Relaxed structures from a DFT study of these cases:
- tetrakis(dimethylamido)molybdenum adsorbed on a full inhibitor layer of (dimethylamino)trimethylsilane (bound by SiMe3(NMe2) → SiC5H14N* + ½ H2; 2.0 per nm²) on bare W(110)
- the reaction Mo(NMe2)4 → C8H23MoN4* + H* (by C-H scission; Mo(NMe2)4 = tetrakis(dimethylamido)molybdenum) at a full inhibitor layer of (dimethylamino)trimethylsilane (bound by SiMe3(NMe2) → SiC5H14N* + ½ H2; 2.0 per nm²) on bare W(110)
- the reaction Mo(NMe2)4 → Mo(NMe2)3* + NMe2* (Mo(NMe2)4 = tetrakis(dimethylamido)molybdenum) at a full inhibitor layer of (dimethylamino)trimethylsilane (bound by SiMe3(NMe2) → SiC5H14N* + ½ H2; 2.0 per nm²) on bare W(110)
- the reaction [C5H14NSi]* + Mo(NMe2)4 → NMe2* + [C5H14NSi]Mo(NMe2)3* (Mo(NMe2)4 = tetrakis(dimethylamido)molybdenum) at a full inhibitor layer of (dimethylamino)trimethylsilane (bound by SiMe3(NMe2) → SiC5H14N* + ½ H2; 2.0 per nm²) on bare W(110)
- tetrakis(dimethylamido)molybdenum adsorbed on a full inhibitor layer of (dimethylamino)trimethylsilane (bound by SiMe3(NMe2) → SiC5H14N* + ½ H2; 2.0 per nm²), less one molecule per cell, on bare W(110)
- the reaction Mo(NMe2)4 → Mo(NMe2)3* + NMe2* (Mo(NMe2)4 = tetrakis(dimethylamido)molybdenum) at a full inhibitor layer of (dimethylamino)trimethylsilane (bound by SiMe3(NMe2) → SiC5H14N* + ½ H2; 2.0 per nm²), less one molecule per cell, on bare W(110)

They can include metastable forms and reference structures, such as a clean host or a free molecule. Learned potentials proposed many of the starting structures, and made any amorphous part.

A slab (C23H66MoN7Si3W84), relaxed in r2SCAN+rVV10 with the first 42 atoms held:
184
Lattice="12.9382 0 0 -5.9863 11.47 0 0 0 30" pbc="T T F"
W 3.862 0.273 6
W 11.586 0.819 6
W 6.373 1.365 6
W 1.159 1.912 6
W 8.883 2.458 6
W 3.669 3.004 6
W -1.545 3.55 6
W 6.179 4.096 6
W 0.965 4.643 6
W 8.69 5.189 6
W 3.476 5.735 6
W -1.738 6.281 6
W 5.986 6.827 6
W 0.772 7.374 6
W 8.497 7.92 6
W 3.283 8.466 6
W -1.931 9.012 6
W 5.793 9.558 6
W 0.579 10.104 6
W -4.635 10.651 6
W 3.09 11.197 6
W 0 0 8.235
W 7.724 0.546 8.235
W 2.51 1.092 8.235
W 10.235 1.639 8.235
W 5.021 2.185 8.235
W -0.193 2.731 8.235
W 7.531 3.277 8.235
W 2.317 3.823 8.235
W 10.042 4.37 8.235
W 4.828 4.916 8.235
W -0.386 5.462 8.235
W 7.338 6.008 8.235
W 2.124 6.554 8.235
W -3.09 7.101 8.235
W 4.635 7.647 8.235
W -0.579 8.193 8.235
W 7.145 8.739 8.235
W 1.931 9.285 8.235
W -3.283 9.832 8.235
W 4.441 10.378 8.235
W -0.772 10.924 8.235
W 5.805 9.547 10.441
W 3.87 0.27 10.471
W 11.589 0.825 10.471
W 6.37 1.38 10.464
W 1.166 1.918 10.48
W 8.885 2.459 10.488
W 3.665 2.989 10.477
W -1.546 3.55 10.46
W 6.182 4.113 10.476
W 0.956 4.636 10.478
W 8.682 5.184 10.488
W 3.469 5.722 10.467
W -1.745 6.264 10.479
W 5.978 6.828 10.47
W 0.776 7.387 10.477
W 8.487 7.905 10.475
W 3.281 8.471 10.476
W -1.934 9.014 10.463
W 0.585 10.111 10.485
W -4.624 10.668 10.474
W 3.075 11.188 10.472
W 0.032 0.024 12.612
W 10.285 1.653 12.614
W 5.069 2.176 12.608
W 4.781 4.917 12.611
W -0.418 5.483 12.619
W 2.108 6.568 12.624
W -3.118 7.087 12.628
W 4.593 7.668 12.601
W -0.597 8.19 12.621
W 7.133 8.765 12.599
W -3.273 9.808 12.612
W 4.434 10.351 12.609
W -0.736 10.915 12.606
W 7.773 0.515 12.675
W 2.538 1.07 12.74
W -0.173 2.709 12.699
W 7.559 3.258 12.664
W 2.281 3.86 12.663
W 9.994 4.383 12.725
W 7.298 6.056 12.739
W 1.882 9.241 12.803
C 9.445 0.265 14.306
H 4.279 10.9 14.479
C 0.803 3.388 14.62
H 7.916 3.279 14.712
C 8.943 3.784 14.653
H 1.82 3.908 14.703
H 10.01 1.13 14.752
N 2.622 1.144 15.127
H 4.668 1.66 15.061
H 0.174 4.141 15.12
N 7.155 6.058 15.135
H 6.563 11.336 15.101
H 9.552 3.045 15.191
H 5.064 5.741 15.161
H -2.798 7.28 15.177
N 1.868 9.371 15.17
H 6.03 4.261 15.325
H 2.404 7.338 15.349
H 6.093 7.872 15.346
H 7.853 8.055 15.306
H -0.186 9.886 15.333
H -3.979 10.593 15.325
H 3.598 3.017 15.423
H 0.155 8.155 15.392
H -2.231 10.853 15.376
H 3.763 8.462 15.47
H 6.176 0.654 15.639
C 3.761 1.956 15.61
C 5.971 5.31 15.618
Si 1.073 1.894 15.701
Si 8.67 5.263 15.735
C 7.039 7.43 15.68
C 0.506 9.14 15.718
Si 2.419 11.032 15.691
C -3.195 11.257 15.697
C 2.722 8.304 15.756
C -0.231 0.577 15.924
C -2.934 6.545 15.981
H 11.75 1.076 16.099
H -1.972 6.037 16.095
C 7.011 0.613 16.331
H 0.322 6.22 16.297
H 7.387 1.634 16.451
H 3.94 1.787 16.681
H 5.88 5.384 16.709
H 7.056 7.421 16.78
H 2.615 8.281 16.844
H 0.53 9.161 16.815
H -3.222 11.284 16.797
H -5.983 11.462 16.821
H -3.141 7.099 16.905
H 4.466 10.282 16.973
H 1.758 5.553 17.07
C 3.535 10.809 17.192
H 6.668 0.256 17.308
C 0.735 5.885 17.259
C 1.377 2.418 17.492
H 7.618 3.834 17.54
C 8.339 4.654 17.496
H 9.784 0.331 17.574
H 2.056 3.265 17.597
H 0.143 5.016 17.589
H 4.509 6.946 17.563
H 0.422 2.704 17.944
H 9.281 4.282 17.912
H -1.018 8.142 18.018
H 3.016 10.274 17.995
H 1.772 1.589 18.087
H 7.988 5.449 18.162
N 0.738 6.955 18.23
H 4.018 4.655 18.361
C 4.458 7.232 18.621
H -1.283 6.531 18.735
C -0.576 7.37 18.664
H 4.211 8.291 18.682
H 5.46 7.078 19.05
N 3.467 6.443 19.34
C 3.861 5.04 19.379
H -0.52 7.823 19.675
H 0.292 9.824 19.847
H 3.089 4.44 19.86
H 4.807 4.907 19.923
Mo 1.768 7.126 19.901
H 1.621 10.968 20.061
N 2.103 8.962 20.481
C 1.154 10.059 20.472
H 3.803 10.182 20.773
C 3.296 9.32 21.231
H 3.999 8.486 21.254
H -0.706 6.337 21.405
N 1.373 6.016 21.465
H 0.798 10.309 21.482
H 3.375 5.609 21.96
C 0.054 5.908 22.062
H -0.216 4.857 22.236
H 3.055 9.594 22.268
C 2.373 5.445 22.354
H 2.226 4.363 22.485
H -0.001 6.422 23.034
H 2.322 5.9 23.354

A slab (C23H66MoN7Si3W84), relaxed in r2SCAN+rVV10 with the first 42 atoms held:
184
Lattice="12.9382 0 0 -5.9863 11.47 0 0 0 30" pbc="T T F"
W 3.862 0.273 6
W 11.586 0.819 6
W 6.373 1.365 6
W 1.159 1.912 6
W 8.883 2.458 6
W 3.669 3.004 6
W -1.545 3.55 6
W 6.179 4.096 6
W 0.965 4.643 6
W 8.69 5.189 6
W 3.476 5.735 6
W -1.738 6.281 6
W 5.986 6.827 6
W 0.772 7.374 6
W 8.497 7.92 6
W 3.283 8.466 6
W -1.931 9.012 6
W 5.793 9.558 6
W 0.579 10.104 6
W -4.635 10.651 6
W 3.09 11.197 6
W 0 0 8.235
W 7.724 0.546 8.235
W 2.51 1.092 8.235
W 10.235 1.639 8.235
W 5.021 2.185 8.235
W -0.193 2.731 8.235
W 7.531 3.277 8.235
W 2.317 3.823 8.235
W 10.042 4.37 8.235
W 4.828 4.916 8.235
W -0.386 5.462 8.235
W 7.338 6.008 8.235
W 2.124 6.554 8.235
W -3.09 7.101 8.235
W 4.635 7.647 8.235
W -0.579 8.193 8.235
W 7.145 8.739 8.235
W 1.931 9.285 8.235
W -3.283 9.832 8.235
W 4.441 10.378 8.235
W -0.772 10.924 8.235
W 5.805 9.547 10.443
W 3.868 0.269 10.474
W 11.586 0.824 10.469
W 6.369 1.378 10.464
W 1.167 1.918 10.478
W 8.883 2.459 10.487
W 3.668 2.986 10.471
W -1.542 3.55 10.463
W 6.183 4.113 10.473
W 0.957 4.639 10.474
W 8.684 5.184 10.488
W 3.472 5.725 10.463
W -1.744 6.265 10.482
W 5.98 6.83 10.469
W 0.776 7.386 10.479
W 8.489 7.905 10.476
W 3.281 8.472 10.478
W -1.933 9.014 10.466
W 0.584 10.11 10.488
W -4.623 10.669 10.476
W 3.073 11.186 10.472
W 0.03 0.028 12.61
W 10.278 1.651 12.612
W 5.064 2.175 12.603
W 2.29 3.864 12.636
W 4.785 4.92 12.607
W -0.409 5.474 12.632
W 2.119 6.578 12.621
W -3.117 7.086 12.628
W 4.596 7.67 12.604
W -0.592 8.187 12.622
W 7.132 8.769 12.603
W -3.275 9.817 12.615
W 4.438 10.354 12.615
W -0.742 10.914 12.616
W 7.766 0.51 12.672
W -0.18 2.709 12.684
W 7.557 3.258 12.66
W 9.992 4.381 12.725
W 7.297 6.057 12.737
W 2.522 1.08 12.756
W 1.886 9.236 12.812
C 9.42 0.271 14.302
C 0.781 3.535 14.549
H 4.247 10.903 14.488
C 8.942 3.783 14.649
H 1.822 4.022 14.628
H 7.915 3.279 14.709
H 9.983 1.131 14.757
H 0.192 4.331 15.041
N 2.572 1.259 15.143
H 4.639 1.692 15.069
N 7.141 6.041 15.131
H 12.468 0.088 15.25
H 9.549 3.044 15.189
H 5.055 5.693 15.154
H -2.916 7.354 15.153
N 1.903 9.344 15.207
H 6.043 4.226 15.304
H 6.052 7.835 15.35
H 7.808 8.049 15.327
H 3.621 3.101 15.378
H 2.555 7.349 15.431
H -0.191 9.696 15.356
H -4.108 10.742 15.416
H 0.295 8.002 15.452
H 3.852 8.547 15.475
H -2.353 10.933 15.455
H 6.029 0.445 15.64
C 3.743 2.042 15.603
C 5.969 5.271 15.606
Si 1.048 2.087 15.701
Si 8.668 5.267 15.725
C 7.001 7.406 15.687
Si 2.372 11.044 15.68
C 2.829 8.345 15.797
C 0.563 9.019 15.757
C -3.299 11.386 15.763
H -1.967 6.092 15.905
C -2.948 6.57 15.923
C -0.291 0.831 16.035
H 11.709 1.375 16.179
C 6.892 0.543 16.291
H 7.158 1.604 16.317
H 3.912 1.904 16.679
H 5.875 5.336 16.697
H 7.01 7.387 16.788
H -3.075 7.072 16.89
H 2.769 8.356 16.894
H 0.568 9.07 16.856
H -3.321 11.458 16.861
H -0.07 0.301 16.969
H 4.46 10.454 16.966
H -0.062 5.25 17.155
C 3.504 10.937 17.18
H 6.626 0.229 17.307
C 1.413 2.756 17.43
H 2.079 3.621 17.429
H 1.128 6.544 17.355
H 9.706 0.488 17.513
H 7.671 3.825 17.545
C 8.371 4.663 17.491
H 4.313 6.762 17.578
H -0.601 6.876 17.594
C 0.196 6.137 17.75
H 0.476 3.072 17.896
H 9.328 4.317 17.897
H 3.038 10.417 18.021
H 1.848 1.991 18.081
H 3.216 5.459 18.069
H 8.01 5.452 18.157
C 3.926 6.202 18.44
H 4.779 5.672 18.893
N 0.353 5.792 19.15
H 4.609 8.697 19.05
H -1.047 4.21 19.16
H 1.468 9.372 19.158
N 3.277 7.093 19.383
H -1.732 5.792 19.555
H -0.219 9.708 19.601
C -0.843 5.157 19.68
C 4.212 8.093 19.879
C 0.789 9.52 20
Mo 1.621 6.682 20.309
H 5.071 7.634 20.39
H 1.104 10.427 20.535
H 1.811 3.776 20.631
H 3.712 8.766 20.579
H -0.717 4.938 20.742
N 0.826 8.358 20.873
C 2.153 4.072 21.624
H -1.142 8.647 21.617
H 3.201 3.759 21.739
N 1.988 5.507 21.805
C -0.114 8.485 21.973
H 1.563 3.518 22.368
H -0.098 7.583 22.586
H 0.146 9.339 22.615
C 2.473 5.947 23.099
H 2.38 7.031 23.186
H 3.528 5.676 23.257
H 1.895 5.488 23.913

A slab (C15H42N3Si3W84), relaxed in r2SCAN+rVV10 with the first 42 atoms held:
147
Lattice="12.9382 0 0 -5.9863 11.47 0 0 0 25" pbc="T T F"
W 3.862 0.273 6
W 11.586 0.819 6
W 6.373 1.365 6
W 1.159 1.912 6
W 8.883 2.458 6
W 3.669 3.004 6
W -1.545 3.55 6
W 6.179 4.096 6
W 0.965 4.643 6
W 8.69 5.189 6
W 3.476 5.735 6
W -1.738 6.281 6
W 5.986 6.827 6
W 0.772 7.374 6
W 8.497 7.92 6
W 3.283 8.466 6
W -1.931 9.012 6
W 5.793 9.558 6
W 0.579 10.104 6
W -4.635 10.651 6
W 3.09 11.197 6
W 0 0 8.235
W 7.724 0.546 8.235
W 2.51 1.092 8.235
W 10.235 1.639 8.235
W 5.021 2.185 8.235
W -0.193 2.731 8.235
W 7.531 3.277 8.235
W 2.317 3.823 8.235
W 10.042 4.37 8.235
W 4.828 4.916 8.235
W -0.386 5.462 8.235
W 7.338 6.008 8.235
W 2.124 6.554 8.235
W -3.09 7.101 8.235
W 4.635 7.647 8.235
W -0.579 8.193 8.235
W 7.145 8.739 8.235
W 1.931 9.285 8.235
W -3.283 9.832 8.235
W 4.441 10.378 8.235
W -0.772 10.924 8.235
W 5.805 9.547 10.444
W 3.865 0.269 10.477
W 11.583 0.821 10.467
W 6.367 1.377 10.466
W 1.168 1.917 10.476
W 8.882 2.459 10.487
W 3.671 2.984 10.466
W -1.54 3.554 10.467
W 6.186 4.115 10.472
W 0.956 4.642 10.469
W 8.686 5.183 10.49
W 3.475 5.727 10.459
W -1.744 6.268 10.481
W 5.985 6.831 10.469
W 0.773 7.385 10.483
W 8.49 7.907 10.477
W 3.281 8.471 10.477
W -1.932 9.017 10.469
W 0.581 10.11 10.489
W -4.623 10.669 10.478
W 3.07 11.184 10.471
W 0.024 0.029 12.609
W 10.265 1.646 12.613
W 5.056 2.175 12.599
W 2.303 3.869 12.611
W 4.793 4.925 12.604
W 2.134 6.588 12.615
W -3.103 7.083 12.621
W 4.602 7.67 12.602
W -0.588 8.181 12.626
W 7.135 8.771 12.606
W -3.274 9.824 12.618
W 4.439 10.357 12.615
W -0.749 10.917 12.628
W 7.76 0.505 12.669
W -0.196 2.705 12.66
W 7.551 3.258 12.663
W 9.987 4.377 12.733
W -0.397 5.455 12.659
W 7.308 6.059 12.741
W 2.5 1.097 12.777
W 1.889 9.23 12.816
C 9.393 0.264 14.309
C 0.71 3.719 14.433
H 1.783 4.149 14.54
H 4.214 10.897 14.502
C 8.931 3.772 14.648
H 7.889 3.297 14.706
H 9.945 1.119 14.778
H 0.159 4.557 14.92
H 5.097 5.841 15.147
N 7.196 6.09 15.146
N 2.45 1.396 15.167
H 4.54 1.706 15.17
H 9.518 3.016 15.187
H -2.708 7.206 15.225
N 1.964 9.296 15.21
H 6.223 7.956 15.308
H 7.991 8.052 15.319
H 12.319 0.329 15.355
H 3.597 3.182 15.361
H 6.009 4.339 15.384
H 2.793 7.366 15.405
H 3.984 8.67 15.415
H -0.153 9.442 15.41
H 5.895 0.239 15.512
H 0.503 7.809 15.533
H -4.332 10.921 15.485
C 3.648 2.132 15.644
C 5.979 5.4 15.637
H -2.573 11.03 15.56
Si 0.942 2.306 15.658
C 7.136 7.473 15.673
Si 2.303 11.029 15.661
C 2.483 0.067 15.832
Si 8.684 5.243 15.753
C 2.993 8.38 15.766
C 0.675 8.855 15.806
C -2.872 6.471 16.021
C -0.431 1.116 16.09
H -1.93 5.923 16.123
C 6.731 0.437 16.18
H 6.907 1.517 16.155
H 11.585 1.695 16.192
H 3.756 2.041 16.733
H 5.871 5.519 16.723
H 7.12 7.476 16.773
H 2.441 0.175 16.926
H 2.969 8.384 16.863
H 0.704 8.939 16.902
H -3.052 7.019 16.953
H -0.22 0.655 17.061
H 4.354 10.607 17.07
H 6.462 0.152 17.202
H 2.037 3.948 17.234
C 3.358 11.029 17.22
C 1.305 3.142 17.311
H 9.473 0.598 17.54
H 7.579 3.796 17.499
C 8.319 4.598 17.489
H 0.372 3.583 17.676
H 9.248 4.19 17.902
H 2.878 10.496 18.045
H 1.648 2.439 18.075
H 7.983 5.38 18.176

A slab (C23H66MoN7Si3W84), relaxed in r2SCAN+rVV10 with the first 42 atoms held:
184
Lattice="12.9382 0 0 -5.9863 11.47 0 0 0 30" pbc="T T F"
W 3.862 0.273 6
W 11.586 0.819 6
W 6.373 1.365 6
W 1.159 1.912 6
W 8.883 2.458 6
W 3.669 3.004 6
W -1.545 3.55 6
W 6.179 4.096 6
W 0.965 4.643 6
W 8.69 5.189 6
W 3.476 5.735 6
W -1.738 6.281 6
W 5.986 6.827 6
W 0.772 7.374 6
W 8.497 7.92 6
W 3.283 8.466 6
W -1.931 9.012 6
W 5.793 9.558 6
W 0.579 10.104 6
W -4.635 10.651 6
W 3.09 11.197 6
W 0 0 8.235
W 7.724 0.546 8.235
W 2.51 1.092 8.235
W 10.235 1.639 8.235
W 5.021 2.185 8.235
W -0.193 2.731 8.235
W 7.531 3.277 8.235
W 2.317 3.823 8.235
W 10.042 4.37 8.235
W 4.828 4.916 8.235
W -0.386 5.462 8.235
W 7.338 6.008 8.235
W 2.124 6.554 8.235
W -3.09 7.101 8.235
W 4.635 7.647 8.235
W -0.579 8.193 8.235
W 7.145 8.739 8.235
W 1.931 9.285 8.235
W -3.283 9.832 8.235
W 4.441 10.378 8.235
W -0.772 10.924 8.235
W -1.538 3.557 10.442
W 3.864 0.275 10.474
W 11.588 0.815 10.473
W 6.367 1.375 10.458
W 1.168 1.905 10.497
W 8.878 2.465 10.475
W 3.66 2.984 10.473
W 6.184 4.116 10.479
W 0.967 4.636 10.489
W 8.681 5.187 10.486
W 3.468 5.722 10.483
W -1.748 6.268 10.463
W 5.98 6.832 10.467
W 0.782 7.383 10.488
W 8.489 7.909 10.473
W 3.272 8.458 10.488
W -1.93 9.014 10.458
W 5.813 9.561 10.458
W 0.584 10.104 10.48
W -4.619 10.661 10.473
W 3.075 11.18 10.46
W 10.217 1.658 12.546
W 5.06 2.179 12.605
W 4.844 4.905 12.587
W -0.449 5.422 12.591
W -3.099 7.098 12.602
W 4.619 7.648 12.606
W -0.588 8.189 12.601
W 7.128 8.775 12.608
W -3.29 9.809 12.595
W 4.417 10.358 12.615
W -0.734 10.915 12.595
W -0.013 0.034 12.713
W 7.747 0.514 12.654
W -0.204 2.709 12.659
W 7.557 3.266 12.674
W 2.254 3.821 12.723
W 9.988 4.375 12.718
W 2.173 6.522 12.734
W 2.558 1.106 12.755
W 7.343 6.057 12.755
W 1.881 9.206 12.803
C 9.393 0.315 14.275
N 1.989 5.182 14.507
H 4.244 10.974 14.478
C -0.252 1.306 14.619
H 9.913 1.198 14.718
H -0.167 2.439 14.694
H 7.937 3.313 14.731
C 8.997 3.741 14.655
H -0.129 5.681 14.67
H 11.717 1.099 15.09
H 3.917 4.6 15.118
H -3.302 10.034 15.085
H -1.715 10.839 15.075
N 2.645 0.693 15.187
H 4.468 1.752 15.231
H 9.573 2.964 15.173
C 0.726 5.262 15.247
N 7.406 6.122 15.183
H 2.829 7.536 15.241
N 1.966 9.432 15.184
H 5.33 6.096 15.273
H -2.353 6.971 15.27
H 6.539 8.025 15.322
H 8.311 8.034 15.321
H 6.068 4.49 15.414
H -0.127 9.657 15.422
H 6.042 0.587 15.49
C 3.021 5.047 15.545
H 0.448 7.99 15.451
H 3.994 8.835 15.451
C -2.718 10.869 15.504
H 3.048 2.699 15.633
H 0.412 4.294 15.653
C 6.159 5.537 15.711
C 7.432 7.506 15.69
C 2.989 8.502 15.717
Si 2.35 11.132 15.673
C 3.513 1.735 15.766
Si 8.833 5.192 15.789
C 0.673 9.009 15.773
H 6.953 9.98 15.78
Si 0.969 0.768 15.886
H 3.276 5.997 16.023
H 0.829 5.974 16.084
C -2.656 6.331 16.105
C 6.835 0.6 16.231
H 2.664 4.392 16.349
H 7.116 1.647 16.382
H -1.792 5.709 16.363
C 7.363 10.597 16.579
H -2.636 10.714 16.593
H 3.71 1.553 16.833
H 6.107 5.619 16.806
H 7.417 7.528 16.791
H 2.885 8.396 16.811
H 0.733 9.025 16.873
H -2.882 6.96 16.973
H 4.397 10.589 17.037
H -4.805 10.036 17.109
H 6.474 0.199 17.185
H 1.325 2.932 17.16
C 3.438 11.082 17.204
H 6.563 10.807 17.294
C 0.992 1.918 17.373
H 9.624 0.642 17.522
H 7.637 3.807 17.534
C 8.433 4.555 17.522
H -0.032 1.983 17.756
H 9.334 4.082 17.927
H 2.937 10.571 18.033
H 5.064 7.722 18.06
H 1.615 1.526 18.182
H 8.156 5.355 18.215
H -1.294 8.692 18.193
H -0.359 7.215 18.347
H 3.872 6.459 18.379
H 0.743 4.944 18.55
C 4.475 7.246 18.856
C -0.791 8.054 18.931
Mo 1.791 7.639 19.328
N 3.608 8.209 19.524
H 1.717 3.905 19.6
C 1.001 4.741 19.592
H 5.161 6.761 19.565
H -1.537 7.634 19.619
N 0.273 8.757 19.634
H 4.976 9.804 19.565
H -0.711 10.576 19.995
H 0.096 4.4 20.118
N 1.564 5.924 20.209
C 4.324 9.232 20.24
C -0.179 9.78 20.537
H 3.616 9.918 20.704
H 4.958 8.794 21.025
H 0.679 10.219 21.045
H -0.867 9.374 21.291
C 1.885 5.708 21.608
H 2.616 4.893 21.723
H 2.308 6.615 22.04
H 0.992 5.434 22.189

A slab (C23H66MoN7Si3W84), relaxed in r2SCAN+rVV10 with the first 42 atoms held:
184
Lattice="12.9382 0 0 -5.9863 11.47 0 0 0 30" pbc="T T F"
W 3.862 0.273 6
W 11.586 0.819 6
W 6.373 1.365 6
W 1.159 1.912 6
W 8.883 2.458 6
W 3.669 3.004 6
W -1.545 3.55 6
W 6.179 4.096 6
W 0.965 4.643 6
W 8.69 5.189 6
W 3.476 5.735 6
W -1.738 6.281 6
W 5.986 6.827 6
W 0.772 7.374 6
W 8.497 7.92 6
W 3.283 8.466 6
W -1.931 9.012 6
W 5.793 9.558 6
W 0.579 10.104 6
W -4.635 10.651 6
W 3.09 11.197 6
W 0 0 8.235
W 7.724 0.546 8.235
W 2.51 1.092 8.235
W 10.235 1.639 8.235
W 5.021 2.185 8.235
W -0.193 2.731 8.235
W 7.531 3.277 8.235
W 2.317 3.823 8.235
W 10.042 4.37 8.235
W 4.828 4.916 8.235
W -0.386 5.462 8.235
W 7.338 6.008 8.235
W 2.124 6.554 8.235
W -3.09 7.101 8.235
W 4.635 7.647 8.235
W -0.579 8.193 8.235
W 7.145 8.739 8.235
W 1.931 9.285 8.235
W -3.283 9.832 8.235
W 4.441 10.378 8.235
W -0.772 10.924 8.235
W -1.538 3.556 10.442
W 3.864 0.275 10.474
W 11.588 0.815 10.474
W 6.367 1.375 10.459
W 1.167 1.905 10.498
W 8.877 2.464 10.475
W 3.66 2.984 10.473
W 6.184 4.116 10.479
W 0.966 4.635 10.489
W 8.68 5.187 10.485
W 3.468 5.722 10.482
W -1.748 6.268 10.462
W 5.98 6.832 10.467
W 0.782 7.384 10.487
W 8.489 7.909 10.473
W 3.272 8.459 10.488
W -1.929 9.014 10.457
W 5.814 9.562 10.458
W 0.585 10.104 10.482
W -4.619 10.662 10.474
W 3.075 11.18 10.461
W 10.218 1.659 12.547
W 5.062 2.177 12.607
W 4.844 4.906 12.587
W -0.449 5.421 12.59
W -3.098 7.098 12.6
W 4.618 7.649 12.605
W -0.588 8.189 12.599
W 7.128 8.776 12.607
W -3.29 9.81 12.595
W 4.417 10.36 12.616
W -0.733 10.914 12.597
W -0.012 0.036 12.718
W 7.748 0.514 12.657
W -0.204 2.707 12.662
W 7.557 3.266 12.675
W 2.254 3.82 12.718
W 9.988 4.374 12.717
W 2.172 6.524 12.73
W 2.559 1.107 12.755
W 7.34 6.057 12.752
W 1.879 9.207 12.805
C 9.395 0.315 14.279
N 1.99 5.185 14.493
H 4.252 10.977 14.476
C -0.238 1.304 14.631
H 9.918 1.2 14.715
H -0.184 2.441 14.697
H 7.935 3.323 14.734
C 8.995 3.749 14.656
H -0.123 5.692 14.667
H 11.734 1.079 15.101
H 3.93 4.625 15.089
H -3.32 10.039 15.084
H -1.719 10.815 15.056
N 2.664 0.697 15.192
H 4.504 1.726 15.215
H 9.572 2.975 15.178
C 0.731 5.265 15.239
N 7.409 6.141 15.17
H -2.363 7.004 15.22
H 2.867 7.541 15.219
N 1.976 9.429 15.205
H 5.333 6.121 15.299
H 6.541 8.044 15.318
H 8.313 8.055 15.285
H 6.07 4.512 15.415
H 4.015 8.855 15.44
H 6.051 0.561 15.512
C 3.023 5.042 15.526
H 0.468 7.98 15.475
H -0.112 9.642 15.492
C -2.718 10.862 15.498
H 3.108 2.696 15.647
H 0.416 4.296 15.641
C 6.17 5.558 15.716
C 7.443 7.527 15.672
C 3.015 8.504 15.705
Si 2.365 11.129 15.685
C 3.557 1.722 15.764
Si 8.84 5.214 15.772
C 0.697 8.992 15.815
Si 0.996 0.799 15.902
H 6.962 10.012 15.851
H 3.249 5.978 16.048
H 0.842 5.971 16.077
C -2.652 6.361 16.06
C 6.852 0.599 16.244
H 2.677 4.358 16.31
H -1.781 5.744 16.301
H 7.125 1.652 16.364
C -5.55 10.643 16.632
H -2.624 10.702 16.585
H 3.769 1.527 16.826
H 6.145 5.631 16.811
H 7.449 7.553 16.772
H 2.931 8.36 16.802
H -2.865 6.991 16.931
H 0.773 8.987 16.913
H 4.456 10.653 16.991
H 6.502 0.222 17.21
H 1.372 2.98 17.173
H -4.777 10.084 17.161
C 3.475 11.08 17.203
C 1.037 1.964 17.382
H 6.6 10.874 17.355
C 8.458 4.604 17.52
H 9.612 0.637 17.554
H 7.659 3.86 17.554
H 0.017 2.028 17.775
H 9.362 4.134 17.922
H 4.656 7.09 17.918
H 5.481 8.638 17.935
H 3.036 10.511 18.029
H -0.698 7.004 18.128
H 1.666 1.563 18.183
H 4.463 4.748 18.245
H 8.194 5.416 18.205
H 0.376 5.684 18.623
C 5.167 7.823 18.599
H 3.524 3.38 18.854
C -0.089 6.616 18.954
H 6.057 7.32 19.006
C 4.009 4.325 19.143
H -0.302 9.273 19.095
Mo 2.777 7.087 19.164
N 0.927 7.578 19.352
N 4.231 8.238 19.624
N 3.042 5.245 19.709
H -0.761 6.385 19.794
C 0.359 8.812 19.844
H 4.808 4.078 19.86
H 1.154 9.516 20.091
H 5.203 9.927 20.407
H 1.909 3.766 20.695
H -0.241 8.636 20.748
C 4.797 8.959 20.733
C 2.437 4.706 20.916
H 5.615 8.396 21.207
H 1.721 5.419 21.326
H 4.02 9.139 21.476
H 3.19 4.492 21.688
